Relaxed structures: InAs0.1875Sb0.8125/InAs0.3125Sb0.6875 on InP0.125Sb0.875(001)

Each layer is strained to the substrate's lattice, and an alloy is one quasirandom cell.

Bulk InAs0.3125Sb0.6875, strained in its (001) plane (5 As, 16 In and 11 Sb atoms), relaxed in r2SCAN+rVV10:
32
Lattice="9.1174 0 0 0 9.1174 0 0 0 12.6414" pbc="T T T"
In 0.004 4.57 0.816
In 4.554 4.556 0.845
In 4.444 0.002 0.905
In 0.111 9.105 0.88
Sb 6.852 9.103 2.445
Sb 2.262 4.569 2.46
Sb 6.855 4.576 2.456
As 2.261 9.097 2.46
In 2.189 2.183 3.96
In 2.269 6.923 4.033
In 6.944 2.287 4.063
In 6.844 6.833 4.132
As 0.042 2.281 5.542
Sb 4.533 2.279 5.53
As 0.031 6.84 5.53
As 4.525 6.833 5.518
In 0.098 4.57 7.006
In 4.556 9.016 7.024
In 0.01 9.112 6.952
In 4.454 4.654 7.076
As 2.261 4.579 8.593
Sb 6.849 4.577 8.606
Sb 2.265 9.105 8.619
Sb 6.857 9.102 8.61
In 2.28 2.384 10.13
In 6.834 2.271 10.243
In 2.265 6.739 10.155
In 6.848 6.849 10.272
Sb 0.036 2.274 11.845
Sb 4.519 2.276 11.85
Sb 0.037 6.844 11.851
Sb 4.519 6.842 11.856

A superlattice of the two layers (14 As, 48 In and 34 Sb atoms), relaxed in r2SCAN:
96
Lattice="9.1174 0 0 0 9.1174 0 0 0 38.2754" pbc="T T T"
In 0.019 4.57 0.661
In 4.545 4.637 0.775
In 0.088 9.106 0.78
In 4.457 9.059 0.897
As 2.234 0.007 2.384
Sb 6.871 0 2.38
Sb 2.241 4.559 2.377
Sb 6.879 4.553 2.377
In 2.243 6.936 3.902
In 2.189 2.191 3.956
In 6.867 6.85 4.014
In 6.947 2.257 4.06
As 0.042 2.238 5.583
Sb 4.534 2.248 5.564
Sb 0.035 6.861 5.632
Sb 4.52 6.875 5.574
In 0.024 4.444 7.109
In 0.087 0.095 7.211
In 4.545 4.556 7.17
In 4.46 0.01 7.275
As 2.26 0.021 8.794
Sb 6.847 0.02 8.795
Sb 2.268 4.543 8.803
Sb 6.856 4.541 8.797
In 2.267 6.937 10.337
In 2.279 2.185 10.36
In 6.849 6.856 10.444
In 6.835 2.264 10.472
Sb 0.035 2.247 12.065
Sb 4.521 2.248 12.062
Sb 0.035 6.874 12.062
Sb 4.523 6.874 12.066
In 4.541 4.544 13.682
In 0.019 4.562 13.667
In 0.094 0.001 13.767
In 4.46 0.021 13.782
As 2.266 0.03 15.324
Sb 6.846 0.023 15.32
Sb 2.27 4.54 15.341
Sb 6.85 4.53 15.335
In 2.292 6.946 16.828
In 2.19 2.183 16.936
In 6.821 6.856 16.936
In 6.948 2.249 17.04
Sb 4.534 2.231 18.547
Sb 0.034 6.876 18.495
As 0.044 2.226 18.55
Sb 4.52 6.885 18.561
In 0.035 4.483 20
In 4.531 4.549 20.133
In 0.08 0.056 20.152
In 4.464 0.012 20.284
Sb 2.236 4.553 21.74
Sb 6.884 4.559 21.688
Sb 6.873 0.003 21.788
As 2.229 9.112 21.759
In 2.183 2.187 23.279
In 2.244 6.917 23.317
In 6.953 2.314 23.379
In 6.868 6.807 23.409
Sb 4.535 2.285 24.842
As 4.527 6.824 24.794
As 0.042 2.288 24.872
As 0.029 6.832 24.852
In 0.096 4.571 26.343
In 4.555 9.005 26.325
In 0.009 9.11 26.28
In 4.455 4.66 26.389
As 2.266 4.581 27.922
Sb 6.843 4.578 27.94
Sb 2.272 9.102 27.949
Sb 6.85 9.098 27.938
In 2.282 2.391 29.47
In 2.269 6.733 29.496
In 6.833 2.27 29.582
In 6.847 6.848 29.612
Sb 0.035 2.284 31.197
Sb 4.52 2.285 31.2
Sb 0.038 6.832 31.197
Sb 4.52 6.832 31.206
In 9.105 4.573 32.84
In 4.43 0.002 32.884
In 4.569 4.556 32.862
In 0.124 9.099 32.862
Sb 6.849 9.096 34.398
Sb 2.267 4.575 34.473
Sb 6.85 4.58 34.523
As 2.264 9.093 34.463
In 2.186 2.182 35.969
In 6.952 2.229 36.07
In 2.284 6.924 36.063
In 6.828 6.892 36.162
Sb 4.536 2.243 37.543
As 0.03 6.881 37.545
As 0.043 2.237 37.558
As 4.525 6.89 37.597
